Relaxed surfaces of CuGaO2 (R-3m)

Miller indices refer to the conventional cell with roughly a = 3.0 Å, c = 17.1 Å. A slab's termination, or an adsorbate's site, needn't be the most stable one. Unless it was free, the lattice is the bulk crystal's, which may come from another functional.

A (01-12) slab (9 Cu, 9 Ga and 18 O atoms), relaxed in r2SCAN+rVV10 with the first 12 atoms held:
36
Lattice="2.954 0 0 0 5.9586 0 0 0 34.8064" pbc="T T F"
O 1.477 0.529 14.424
Cu 1.477 2.297 14.952
Ga 0 5.277 14.952
O 1.477 4.066 15.48
O 0 5.755 16.875
Cu 0 1.565 17.403
Ga 1.477 4.545 17.403
O 0 3.334 17.932
O 1.477 5.023 19.326
Cu 1.477 0.833 19.854
Ga 0 3.812 19.854
O 1.477 2.602 20.383
O 0 2.747 7.085
Ga 1.477 1.733 7.67
Cu 0 4.509 7.652
O 0 0.372 8.042
O 1.477 1.995 9.583
Ga 0 0.764 10.031
Cu 1.477 3.764 10.093
O 1.477 5.538 10.567
O 0 1.258 11.971
Ga 1.477 0.061 12.502
Cu 0 3.03 12.496
O 0 4.8 13.025
O 0 4.289 21.781
Cu 0 0.1 22.31
Ga 1.477 3.069 22.304
O 0 1.873 22.836
O 1.477 3.551 24.24
Cu 1.477 5.325 24.713
Ga 0 2.366 24.776
O 1.477 1.136 25.223
O 0 2.759 26.764
Ga 1.477 1.397 27.136
Cu 0 4.58 27.154
O 0 0.383 27.721
